Relaxed structures from a DFT study of Hf on Si's site at the intrinsic stacking fault on (111) in SiC (F-43m)

They can include metastable forms, forms that only their symmetry keeps from distorting, and reference structures, such as a clean host or a free molecule. Many lattices were held, and may come from another functional. Learned potentials proposed many of the starting structures, and made any amorphous part.

A periodic cell with the fault and a point defect at one site (132 C, 1 Hf and 131 Si atoms), relaxed in r2SCAN:
264
Lattice="9.2362 -5.3325 0 0 10.6651 0 0 0 27.6685" pbc="T T T"
C 7.697 -2.666 1.871
C 0.002 0.001 1.867
C 3.079 0 1.871
C 6.156 0.001 1.867
C 1.54 2.666 1.87
C 4.618 2.666 1.871
C 7.698 2.666 1.871
C 0 5.332 1.871
C 3.079 5.33 1.868
C 6.159 5.332 1.871
C 1.54 7.997 1.871
C 4.618 7.997 1.871
Si 6.158 -3.555 2.499
Si 1.54 -0.889 2.496
Si 4.618 -0.889 2.496
Si 7.694 -0.887 2.494
Si 0.001 1.777 2.496
Si 3.079 1.777 2.497
Si 6.158 1.777 2.495
Si 1.54 4.443 2.496
Si 4.618 4.443 2.496
Si 7.701 4.445 2.494
Si 0 7.11 2.499
Si 3.079 7.106 2.494
C 6.158 -3.555 4.386
C 1.541 -0.89 4.381
C 4.617 -0.89 4.381
C 7.69 -0.885 4.376
C 0 1.779 4.381
C 3.079 1.777 4.383
C 6.158 1.779 4.381
C 1.538 4.443 4.381
C 4.62 4.443 4.381
C 7.705 4.448 4.376
C 0 7.11 4.386
C 3.079 7.101 4.376
Si 7.7 -4.442 5.01
Si 6.155 -1.777 5.01
Si 9.227 -1.772 4.997
Si 1.539 0.888 5.008
Si 4.619 0.888 5.008
Si 7.694 0.89 5.01
Si 3.079 3.555 5.008
Si 6.168 3.56 4.996
Si 1.539 6.218 5.01
Si 4.619 6.218 5.01
Si 0.003 8.889 5.01
Si 3.079 8.876 4.996
C 7.702 -4.439 6.899
C 6.151 -1.776 6.899
C 9.215 -1.765 6.87
C 1.54 0.889 6.898
C 4.617 0.889 6.898
C 7.692 0.893 6.899
C 3.079 3.554 6.898
C 6.179 3.567 6.87
C 1.538 6.215 6.899
C 4.62 6.215 6.899
C 0.006 8.889 6.899
C 3.079 8.863 6.87
Si 7.69 -2.661 7.525
Si 0.003 0.001 7.528
Si 3.079 -0.035 7.496
Si 6.155 0.001 7.528
Si 9.228 0.004 7.525
Si 1.51 2.683 7.496
Si 4.648 2.683 7.496
Si 7.704 2.671 7.525
Si 3.079 5.329 7.528
Si 6.166 5.336 7.524
Si 1.54 7.99 7.525
Si 4.617 7.99 7.524
C 3.079 -0.189 9.347
C 1.376 2.76 9.347
C 4.782 2.761 9.347
C 7.667 -2.658 9.416
C 0.005 0.003 9.418
C 6.152 0.003 9.418
C 9.213 0.021 9.416
C 7.727 2.675 9.416
C 3.079 5.326 9.418
C 6.18 5.354 9.416
C 1.532 7.968 9.416
C 4.626 7.968 9.416
Si 6.157 -3.555 10.046
Si 9.195 -3.544 10.04
Si 4.629 -0.931 10.039
Si 7.69 -0.885 10.046
Si 6.199 1.788 10.04
Si 7.703 4.447 10.046
Si 1.509 4.474 10.039
Si 4.648 4.474 10.039
Si 0 7.11 10.046
Si 3.079 7.102 10.046
Si 1.528 9.735 10.04
Hf 3.079 1.777 10.051
C 6.157 -3.555 11.935
C 1.54 -0.889 11.935
C 4.618 -0.889 11.935
C 7.696 -0.889 11.936
C 0 1.778 11.935
C 6.157 1.778 11.935
C 1.539 4.443 11.935
C 4.618 4.443 11.935
C 7.697 4.444 11.936
C 0 7.11 11.935
C 3.079 7.109 11.936
C 3.079 1.777 12.145
Si 3.079 -1.778 12.571
Si 6.158 -1.78 12.57
Si 1.523 0.879 12.613
Si 4.634 0.879 12.613
Si 7.699 0.888 12.57
Si 0 3.555 12.571
Si 3.079 3.573 12.613
Si 6.158 3.555 12.571
Si 9.235 3.553 12.57
Si 1.538 6.223 12.57
Si 4.619 6.223 12.57
Si 7.695 6.221 12.57
C 3.079 -1.776 14.464
C 6.159 -1.779 14.462
C 1.523 0.879 14.495
C 4.635 0.879 14.495
C 7.699 0.888 14.462
C 0.002 3.554 14.464
C 3.079 3.574 14.495
C 6.156 3.554 14.464
C 9.235 3.553 14.462
C 1.539 6.223 14.462
C 4.619 6.223 14.462
C 7.695 6.221 14.462
Si 6.157 -3.555 15.093
Si 9.229 -3.555 15.105
Si 4.622 -0.895 15.105
Si 7.698 -0.889 15.094
Si 3.079 1.777 15.095
Si 6.165 1.777 15.105
Si 1.536 4.45 15.105
Si 7.696 4.443 15.094
Si 4.622 4.45 15.105
Si 0 7.11 15.093
Si 3.079 7.111 15.094
Si 1.535 9.77 15.105
C 6.158 -3.555 16.985
C 9.233 -3.553 16.992
C 4.618 -0.893 16.992
C 7.696 -0.888 16.985
C 3.079 1.777 16.987
C 6.161 1.78 16.992
C 1.536 4.445 16.992
C 4.622 4.445 16.992
C 7.698 4.444 16.985
C 0 7.11 16.985
C 3.079 7.108 16.985
C 1.54 9.772 16.992
Si 7.696 -4.444 17.613
Si 6.158 -1.779 17.613
Si 9.234 -1.776 17.615
Si 1.539 0.888 17.611
Si 4.618 0.888 17.611
Si 7.698 0.889 17.613
Si 3.079 3.555 17.611
Si 6.16 3.556 17.615
Si 1.539 6.222 17.613
Si 4.619 6.222 17.613
Si 0 8.886 17.613
Si 3.079 8.884 17.615
C 7.696 -4.444 19.496
C 3.079 -1.779 19.498
C 6.158 -1.778 19.496
C 1.539 0.888 19.496
C 4.619 0.888 19.495
C 7.698 0.888 19.496
C -0.001 3.555 19.498
C 3.079 3.555 19.496
C 6.158 3.555 19.498
C 1.539 6.222 19.496
C 4.618 6.222 19.496
C -0.001 8.887 19.496
Si 4.619 -2.666 20.123
Si 7.697 -2.667 20.123
Si 0 0 20.122
Si 3.079 0 20.122
Si 6.158 0 20.122
Si 1.54 2.666 20.122
Si 4.618 2.666 20.122
Si 7.697 2.666 20.123
Si 0 5.333 20.123
Si 3.079 5.333 20.122
Si 6.157 5.332 20.123
Si 1.539 7.999 20.123
C 4.619 -2.666 22.008
C 7.697 -2.667 22.008
C 0 0 22.007
C 3.079 0 22.007
C 6.158 0 22.007
C 1.54 2.666 22.007
C 4.618 2.666 22.007
C 7.697 2.666 22.008
C 0 5.333 22.008
C 3.079 5.332 22.007
C 6.158 5.332 22.008
C 1.539 7.999 22.008
Si 6.158 -3.555 22.633
Si 1.54 -0.889 22.633
Si 4.618 -0.889 22.633
Si 7.697 -0.889 22.633
Si 0 1.777 22.633
Si 3.079 1.777 22.632
Si 6.158 1.777 22.632
Si 1.54 4.443 22.633
Si 4.618 4.443 22.633
Si 7.697 4.443 22.633
Si 0 7.11 22.633
Si 3.079 7.11 22.633
C 6.158 -3.555 24.517
C 1.54 -0.889 24.517
C 4.618 -0.889 24.517
C 7.697 -0.889 24.517
C 0 1.777 24.517
C 3.079 1.777 24.516
C 6.158 1.777 24.517
C 1.54 4.443 24.517
C 4.618 4.443 24.517
C 7.697 4.443 24.517
C 0 7.11 24.517
C 3.079 7.11 24.517
Si 7.697 -4.444 25.143
Si 3.079 -1.778 25.143
Si 6.158 -1.778 25.143
Si 1.54 0.889 25.142
Si 4.618 0.889 25.142
Si 7.697 0.889 25.143
Si 0 3.555 25.143
Si 3.079 3.554 25.142
Si 6.158 3.555 25.143
Si 1.54 6.221 25.143
Si 4.619 6.221 25.143
Si 0 8.887 25.143
C 7.697 -4.444 27.028
C 3.079 -1.778 27.029
C 6.158 -1.778 27.028
C 1.54 0.889 27.027
C 4.618 0.888 27.027
C 7.697 0.888 27.028
C 0 3.555 27.029
C 3.079 3.554 27.027
C 6.158 3.555 27.029
C 1.54 6.221 27.028
C 4.619 6.221 27.028
C 0.001 8.887 27.028
Si 4.619 -2.667 27.654
Si 7.697 -2.667 27.654
Si 0.001 0 27.652
Si 3.079 0 27.654
Si 6.157 0 27.652
Si 1.54 2.666 27.654
Si 4.618 2.666 27.654
Si 7.698 2.666 27.654
Si 0 5.332 27.654
Si 3.079 5.331 27.652
Si 6.158 5.332 27.654
Si 1.54 7.998 27.654

A periodic cell with the fault and a point defect at one site (132 C, 1 Hf and 131 Si atoms), relaxed in r2SCAN:
264
Lattice="9.2362 -5.3325 0 0 10.6651 0 0 0 27.6685" pbc="T T T"
C 3.078 -0.189 1.805
C 1.376 2.761 1.805
C 4.781 2.761 1.805
C 7.666 -2.657 1.874
C 0.005 0.003 1.876
C 6.152 0.003 1.875
C 9.213 0.022 1.874
C 7.727 2.675 1.874
C 3.078 5.326 1.876
C 6.18 5.354 1.874
C 1.532 7.968 1.874
C 4.625 7.968 1.874
Si 6.157 -3.555 2.505
Si 9.194 -3.544 2.498
Si 4.63 -0.93 2.498
Si 7.69 -0.885 2.504
Hf 3.079 1.778 2.51
Si 6.199 1.788 2.498
Si 7.703 4.448 2.504
Si 1.509 4.475 2.498
Si 4.648 4.475 2.498
Si 0 7.11 2.505
Si 3.079 7.102 2.504
Si 1.527 9.735 2.498
C 6.157 -3.555 4.396
C 1.539 -0.889 4.394
C 4.618 -0.889 4.394
C 7.697 -0.889 4.394
C 0 1.777 4.394
C 6.157 1.777 4.394
C 1.539 4.444 4.394
C 4.618 4.444 4.395
C 7.697 4.444 4.394
C 0 7.11 4.396
C 3.079 7.11 4.394
C 3.078 1.778 4.604
Si 3.079 -1.778 5.024
Si 6.159 -1.778 5.025
Si 7.699 0.887 5.025
Si 0 3.555 5.024
Si 6.157 3.555 5.024
Si 9.234 3.554 5.025
Si 1.539 6.223 5.025
Si 4.618 6.223 5.025
Si 7.695 6.22 5.025
Si 1.524 0.88 5.068
Si 4.633 0.88 5.069
Si 3.079 3.573 5.069
C 3.079 -1.776 6.912
C 6.16 -1.778 6.913
C 1.522 0.879 6.946
C 4.635 0.879 6.946
C 7.699 0.886 6.913
C 0.001 3.554 6.912
C 3.079 3.574 6.946
C 6.156 3.554 6.912
C 9.233 3.554 6.913
C 1.54 6.224 6.913
C 4.617 6.224 6.913
C 7.695 6.219 6.913
Si 4.619 -2.664 7.54
Si 7.698 -2.668 7.54
Si 7.696 2.664 7.54
Si 0.002 5.332 7.54
Si 6.155 5.332 7.54
Si 1.538 8.001 7.54
Si 3.079 -0.002 7.551
Si 6.167 -0.006 7.556
Si 1.538 2.667 7.551
Si 4.62 2.667 7.551
Si 3.079 5.344 7.556
Si 9.226 5.326 7.556
C 4.619 -2.665 9.426
C 7.698 -2.668 9.426
C 3.079 -0.002 9.434
C 6.164 -0.004 9.437
C 1.539 2.666 9.434
C 4.619 2.666 9.434
C 7.696 2.665 9.426
C 0.002 5.332 9.426
C 3.079 5.34 9.437
C 6.156 5.332 9.426
C 9.23 5.328 9.437
C 1.539 8 9.426
Si 6.158 -3.555 10.052
Si 9.235 -3.557 10.057
Si 4.62 -0.889 10.056
Si 7.701 -0.891 10.057
Si 3.079 1.777 10.057
Si 6.159 1.776 10.056
Si 1.54 4.445 10.057
Si 4.618 4.445 10.057
Si 7.693 4.441 10.057
Si 0 7.11 10.052
Si 3.079 7.114 10.057
Si 1.538 9.776 10.056
C 6.158 -3.556 11.937
C 1.539 -0.89 11.94
C 4.619 -0.89 11.94
C 7.7 -0.891 11.941
C 0 1.777 11.94
C 3.079 1.777 11.94
C 6.159 1.777 11.94
C 1.54 4.444 11.94
C 4.619 4.444 11.94
C 7.695 4.442 11.941
C 0.001 7.11 11.937
C 3.079 7.112 11.941
Si 3.079 -1.777 12.571
Si 6.159 -1.778 12.57
Si 1.539 0.888 12.57
Si 4.619 0.888 12.57
Si 7.698 0.888 12.57
Si 0.001 3.554 12.571
Si 3.079 3.555 12.57
Si 6.157 3.554 12.571
Si 1.54 6.222 12.569
Si 4.619 6.222 12.57
Si 7.697 6.22 12.569
Si 0 8.887 12.57
C 7.697 -4.445 14.458
C 3.079 -1.778 14.459
C 6.158 -1.778 14.458
C 1.54 0.888 14.459
C 4.619 0.888 14.458
C 7.698 0.888 14.458
C 0.001 3.554 14.459
C 3.079 3.555 14.459
C 6.158 3.554 14.459
C 1.54 6.221 14.458
C 4.619 6.221 14.458
C 0 8.887 14.458
Si 6.158 -3.556 15.088
Si 1.54 -0.889 15.088
Si 4.619 -0.889 15.088
Si 7.698 -0.89 15.088
Si 0 1.777 15.088
Si 3.079 1.777 15.087
Si 6.158 1.777 15.088
Si 1.54 4.443 15.088
Si 4.619 4.443 15.088
Si 7.697 4.443 15.088
Si 0.001 7.109 15.088
Si 3.079 7.11 15.088
C 6.158 -3.556 16.977
C 1.54 -0.89 16.977
C 4.619 -0.89 16.977
C 7.697 -0.89 16.977
C 0.001 1.777 16.977
C 3.079 1.777 16.976
C 6.158 1.777 16.977
C 1.54 4.443 16.977
C 4.619 4.443 16.977
C 7.698 4.443 16.977
C 0.001 7.109 16.977
C 3.079 7.109 16.977
Si 7.697 -4.444 17.602
Si 3.079 -1.778 17.602
Si 6.158 -1.778 17.602
Si 1.54 0.888 17.601
Si 4.618 0.888 17.601
Si 7.698 0.888 17.602
Si 0.001 3.554 17.602
Si 3.079 3.554 17.601
Si 6.158 3.554 17.602
Si 1.54 6.221 17.602
Si 4.619 6.221 17.602
Si 0.001 8.887 17.602
C 7.697 -4.444 19.485
C 3.079 -1.778 19.486
C 6.158 -1.778 19.485
C 1.54 0.888 19.484
C 4.618 0.888 19.484
C 7.697 0.888 19.485
C 0 3.555 19.486
C 3.079 3.554 19.484
C 6.158 3.554 19.486
C 1.54 6.221 19.485
C 4.619 6.22 19.485
C 0.001 8.887 19.485
Si 4.619 -2.667 20.112
Si 7.697 -2.667 20.112
Si 0.001 0 20.11
Si 3.079 0 20.111
Si 6.157 0 20.11
Si 1.54 2.666 20.112
Si 4.618 2.666 20.112
Si 7.698 2.666 20.112
Si 0 5.332 20.112
Si 3.079 5.331 20.11
Si 6.158 5.332 20.112
Si 1.54 7.998 20.112
C 7.696 -2.666 21.997
C 0.002 0.001 21.993
C 3.079 0 21.996
C 6.156 0.001 21.993
C 1.54 2.666 21.996
C 4.618 2.666 21.996
C 7.698 2.666 21.997
C 0 5.333 21.997
C 3.079 5.33 21.993
C 6.158 5.333 21.997
C 1.54 7.998 21.997
C 4.618 7.998 21.997
Si 6.158 -3.555 22.625
Si 1.54 -0.889 22.622
Si 4.618 -0.889 22.622
Si 7.694 -0.887 22.62
Si 0 1.777 22.622
Si 3.079 1.777 22.623
Si 6.158 1.777 22.622
Si 1.54 4.443 22.622
Si 4.618 4.443 22.622
Si 7.701 4.446 22.62
Si 0 7.11 22.625
Si 3.079 7.106 22.62
C 6.157 -3.555 24.511
C 1.541 -0.889 24.507
C 4.617 -0.89 24.507
C 7.69 -0.885 24.502
C 0 1.779 24.507
C 3.079 1.777 24.509
C 6.157 1.779 24.507
C 1.538 4.443 24.507
C 4.619 4.443 24.507
C 7.704 4.448 24.502
C 0 7.11 24.511
C 3.079 7.101 24.502
Si 7.699 -4.442 25.136
Si 6.155 -1.776 25.136
Si 9.227 -1.772 25.123
Si 1.539 0.889 25.134
Si 4.618 0.889 25.134
Si 7.694 0.891 25.136
Si 3.079 3.555 25.134
Si 6.167 3.561 25.123
Si 1.539 6.218 25.136
Si 4.619 6.218 25.136
Si 0.003 8.889 25.136
Si 3.079 8.876 25.123
C 7.701 -4.439 27.025
C 6.151 -1.776 27.025
C 9.215 -1.765 26.996
C 1.54 0.89 27.024
C 4.617 0.889 27.024
C 7.692 0.894 27.025
C 3.078 3.554 27.024
C 6.179 3.567 26.996
C 1.538 6.215 27.025
C 4.62 6.215 27.025
C 0.006 8.89 27.025
C 3.079 8.863 26.996
Si 3.078 -0.034 27.623
Si 1.509 2.684 27.623
Si 4.648 2.684 27.623
Si 7.689 -2.661 27.651
Si 0.002 0.002 27.654
Si 6.155 0.002 27.654
Si 9.228 0.004 27.651
Si 7.704 2.672 27.651
Si 3.079 5.33 27.654
Si 6.166 5.336 27.651
Si 1.54 7.99 27.651
Si 4.617 7.99 27.651

A periodic cell with the fault and a point defect at one site (132 C, 1 Hf and 131 Si atoms), relaxed in r2SCAN:
264
Lattice="9.2362 -5.3325 0 0 10.6651 0 0 0 27.6685" pbc="T T T"
C 4.619 -2.667 1.88
C 7.698 -2.666 1.881
C 3.079 -0.001 1.881
C 6.158 0 1.882
C 1.54 2.666 1.881
C 4.619 2.666 1.88
C 7.697 2.666 1.881
C 0.001 5.332 1.88
C 3.079 5.332 1.882
C 6.158 5.332 1.881
C 1.54 7.999 1.881
C 0.001 0 2.09
Si 6.158 -3.555 2.51
Si 4.621 -0.89 2.512
Si 7.698 -0.887 2.512
Si 3.079 1.777 2.51
Si 6.156 1.776 2.511
Si 1.54 4.446 2.512
Si 4.617 4.442 2.511
Si 0.001 7.11 2.51
Si 3.081 7.109 2.512
Si 1.555 -0.898 2.555
Si 0.001 1.795 2.555
Si 7.682 4.435 2.555
C 6.159 -3.556 4.398
C 1.557 -0.899 4.432
C 4.621 -0.891 4.399
C 7.698 -0.886 4.399
C 0.001 1.797 4.432
C 3.078 1.777 4.398
C 6.155 1.777 4.399
C 1.539 4.446 4.399
C 4.617 4.441 4.399
C 7.68 4.434 4.432
C 0 7.111 4.398
C 3.082 7.109 4.399
Si 7.696 -4.443 5.037
Si 3.09 -1.784 5.042
Si 6.16 -1.778 5.026
Si 1.542 0.89 5.037
Si 4.617 0.887 5.026
Si 7.696 0.891 5.026
Si 6.148 3.549 5.042
Si 0.001 3.567 5.042
Si 3.077 3.555 5.026
Si 1.541 6.223 5.026
Si 4.62 6.219 5.026
Si 0.001 8.885 5.037
C 7.696 -4.443 6.92
C 3.085 -1.781 6.923
C 6.159 -1.778 6.913
C 1.541 0.889 6.92
C 4.617 0.888 6.912
C 7.697 0.89 6.912
C 0.001 3.562 6.923
C 3.078 3.555 6.912
C 6.152 3.552 6.923
C 1.54 6.223 6.912
C 4.62 6.22 6.912
C 0 8.887 6.92
Si 4.622 -2.668 7.544
Si 7.698 -2.664 7.543
Si 0 0 7.543
Si 3.081 -0.001 7.543
Si 6.158 0 7.539
Si 1.539 2.668 7.543
Si 4.615 2.664 7.544
Si 7.695 2.666 7.543
Si 0 5.337 7.544
Si 3.079 5.333 7.539
Si 6.157 5.331 7.543
Si 1.542 7.998 7.543
C 4.621 -2.667 9.428
C 7.697 -2.665 9.427
C 0 0 9.428
C 3.08 0 9.427
C 6.158 0 9.424
C 1.54 2.667 9.427
C 4.616 2.665 9.428
C 7.697 2.666 9.427
C 0 5.335 9.428
C 3.079 5.333 9.424
C 6.157 5.333 9.427
C 1.54 7.999 9.427
Si 6.159 -3.555 10.053
Si 1.54 -0.889 10.052
Si 4.619 -0.889 10.052
Si 7.697 -0.888 10.052
Si 0 1.778 10.052
Si 3.078 1.777 10.053
Si 6.157 1.777 10.052
Si 1.54 4.445 10.052
Si 4.618 4.444 10.052
Si 7.697 4.444 10.052
Si 0 7.111 10.053
Si 3.08 7.11 10.052
C 6.158 -3.555 11.937
C 1.54 -0.888 11.936
C 4.619 -0.888 11.936
C 7.697 -0.888 11.936
C 0 1.778 11.936
C 3.079 1.778 11.937
C 6.157 1.778 11.936
C 1.54 4.445 11.936
C 4.618 4.444 11.936
C 7.697 4.444 11.936
C 0 7.111 11.937
C 3.079 7.11 11.936
Si 7.697 -4.443 12.567
Si 3.079 -1.777 12.566
Si 6.158 -1.777 12.566
Si 1.54 0.889 12.567
Si 4.618 0.889 12.566
Si 7.697 0.889 12.566
Si 0 3.556 12.566
Si 3.079 3.555 12.566
Si 6.158 3.555 12.566
Si 1.54 6.222 12.566
Si 4.619 6.222 12.566
Si 0 8.888 12.567
C 7.697 -4.443 14.455
C 3.079 -1.777 14.455
C 6.158 -1.777 14.455
C 1.54 0.889 14.455
C 4.618 0.889 14.455
C 7.697 0.889 14.455
C 0 3.556 14.455
C 3.079 3.556 14.455
C 6.158 3.555 14.455
C 1.54 6.222 14.455
C 4.618 6.222 14.455
C 0 8.888 14.455
Si 6.158 -3.555 15.084
Si 1.54 -0.888 15.084
Si 4.619 -0.888 15.084
Si 7.697 -0.888 15.084
Si 0 1.778 15.084
Si 3.079 1.778 15.084
Si 6.158 1.778 15.084
Si 1.54 4.444 15.084
Si 4.618 4.444 15.084
Si 7.697 4.444 15.084
Si 0 7.111 15.085
Si 3.079 7.11 15.084
C 6.158 -3.554 16.974
C 1.539 -0.888 16.973
C 4.618 -0.888 16.973
C 7.697 -0.888 16.973
C 0 1.778 16.972
C 3.079 1.778 16.974
C 6.158 1.778 16.973
C 1.54 4.444 16.973
C 4.619 4.444 16.973
C 7.698 4.444 16.973
C 0 7.11 16.974
C 3.079 7.111 16.973
Si 7.697 -4.443 17.598
Si 3.078 -1.777 17.597
Si 6.158 -1.777 17.598
Si 1.54 0.889 17.598
Si 4.619 0.889 17.598
Si 7.697 0.889 17.598
Si 0 3.555 17.597
Si 3.079 3.556 17.598
Si 6.159 3.556 17.597
Si 1.54 6.221 17.598
Si 4.618 6.222 17.598
Si 0 8.888 17.598
C 7.698 -4.444 19.482
C 3.078 -1.776 19.479
C 6.157 -1.777 19.482
C 1.54 0.889 19.482
C 4.619 0.889 19.482
C 7.697 0.888 19.483
C 0.001 3.553 19.479
C 3.08 3.556 19.482
C 6.16 3.556 19.479
C 1.54 6.221 19.483
C 4.618 6.222 19.482
C 0.001 8.888 19.482
Si 4.615 -2.664 20.106
Si 7.697 -2.666 20.107
Si 0.001 0 20.109
Si 3.079 0 20.107
Si 6.158 0 20.111
Si 1.54 2.666 20.107
Si 4.622 2.669 20.106
Si 7.698 2.667 20.107
Si 0.001 5.329 20.106
Si 3.079 5.333 20.111
Si 6.158 5.333 20.107
Si 1.54 7.999 20.107
C 4.611 -2.662 21.988
C 7.696 -2.667 21.992
C 0.001 0 21.994
C 3.079 0.002 21.992
C 6.158 0 21.997
C 1.542 2.665 21.992
C 4.626 2.671 21.988
C 7.699 2.666 21.992
C 0.001 5.324 21.988
C 3.079 5.333 21.997
C 6.158 5.334 21.992
C 1.538 7.998 21.992
Si 6.149 -3.549 22.608
Si 1.54 -0.889 22.62
Si 4.616 -0.887 22.622
Si 7.697 -0.892 22.622
Si 0.001 1.778 22.619
Si 3.089 1.783 22.608
Si 6.161 1.779 22.622
Si 1.54 4.441 22.622
Si 4.621 4.446 22.622
Si 7.697 4.444 22.619
Si 0.001 7.099 22.608
Si 3.076 7.112 22.622
C 6.137 -3.543 24.482
C 1.539 -0.888 24.509
C 4.614 -0.884 24.51
C 7.696 -0.895 24.51
C 0.001 1.776 24.509
C 3.101 1.79 24.482
C 6.165 1.779 24.51
C 1.542 4.437 24.51
C 4.624 4.448 24.51
C 7.699 4.444 24.509
C 0.001 7.085 24.482
C 3.073 7.112 24.51
Si 7.668 -4.427 25.108
Si 3.077 -1.776 25.14
Si 6.15 -1.774 25.136
Si 1.57 0.906 25.108
Si 4.626 0.894 25.136
Si 7.698 0.88 25.136
Si 0.001 3.552 25.14
Si 3.088 3.559 25.136
Si 6.161 3.556 25.14
Si 1.539 6.212 25.136
Si 4.612 6.226 25.136
Si 0.001 8.853 25.108
C 7.535 -4.35 26.96
C 3.074 -1.775 27.03
C 6.136 -1.756 27.028
C 4.649 0.897 27.028
C 7.69 0.858 27.028
C 1.704 0.983 26.959
C 0.001 3.548 27.03
C 3.102 3.576 27.028
C 6.164 3.558 27.03
C 1.548 6.19 27.028
C 4.589 6.23 27.028
C 0.001 8.699 26.96
Si 4.612 -2.663 27.659
Si 7.668 -2.636 27.653
Hf 0.001 0 27.665
Si 3.121 0.01 27.653
Si 6.158 0 27.659
Si 7.686 2.625 27.653
Si 1.57 2.697 27.653
Si 4.625 2.67 27.659
Si 0.001 5.325 27.659
Si 3.08 5.332 27.659
Si 6.117 5.343 27.653
Si 1.552 7.957 27.653
